Relaxed point defects in Ca2Bi2Te5 (P-3m1)

Each is one defect in a periodic cell, named by the atoms that it adds and removes. Nearby atoms may have rearranged, and its site needn't be the most stable one. Unless it was free, the lattice is the bulk crystal's, which may come from another functional.

One Te vacancy (Bi14Ca14Te34), relaxed in r2SCAN+rVV10:
62
Lattice="-8.8748 -7.6858 0 19.9684 3.8429 0 8.8748 7.6858 17.8678" pbc="T T T"
Te -2.219 -3.843 0.002
Te 2.217 -3.847 0.008
Te 6.66 -3.843 0.008
Te -0.008 -0.008 0.005
Te 4.435 0.004 0.008
Te 8.872 0.011 0.005
Te 13.323 -0.003 0.005
Ca 11.094 -1.281 1.825
Ca -4.416 -5.127 1.859
Ca -0.008 -5.104 1.859
Ca 2.217 -1.29 1.851
Ca 6.649 -1.275 1.851
Ca 17.736 2.545 1.859
Ca 13.32 2.565 1.851
Te 4.437 -2.562 3.69
Te 8.874 -2.567 3.696
Te 2.223 1.283 3.696
Te 11.09 1.284 3.696
Te -0.008 -2.507 3.751
Te 15.487 1.246 3.751
Te 6.708 1.26 3.751
Bi -2.219 -3.843 5.785
Bi 9.016 -0.076 5.756
Bi 13.176 -0.084 5.756
Bi 4.46 -0.003 5.775
Bi 15.517 3.825 5.775
Bi 11.085 3.864 5.775
Bi 19.964 4.003 5.756
Te 6.71 -1.277 7.405
Te 2.189 -1.237 7.405
Te 8.895 2.515 7.408
Te 13.289 2.514 7.405
Te 4.387 2.568 7.408
Te 17.78 2.602 7.408
Te 2.195 1.294 10.432
Te 6.656 1.284 10.442
Te 11.095 1.254 10.432
Te 15.534 1.28 10.442
Te 8.872 5.122 10.442
Te 13.312 5.124 10.425
Te 17.772 5.138 10.432
Bi 4.436 0 12.095
Bi 8.877 -0.002 12.112
Bi 6.656 3.843 12.121
Bi 11.094 3.842 12.095
Bi 15.532 3.844 12.095
Bi 19.969 3.846 12.112
Bi 22.184 7.685 12.112
Te 4.435 2.556 14.17
Te 8.881 2.563 14.17
Te 13.32 2.57 14.165
Te 17.746 2.567 14.17
Te 11.097 6.394 14.165
Te 15.52 6.407 14.165
Te 19.968 6.405 14.174
Ca 2.217 1.275 16.023
Ca 6.656 1.28 16.018
Ca 8.876 5.124 16.018
Ca 13.312 5.124 16.026
Ca 17.745 5.129 16.023
Ca 19.975 8.968 16.023
Ca 24.405 8.968 16.018
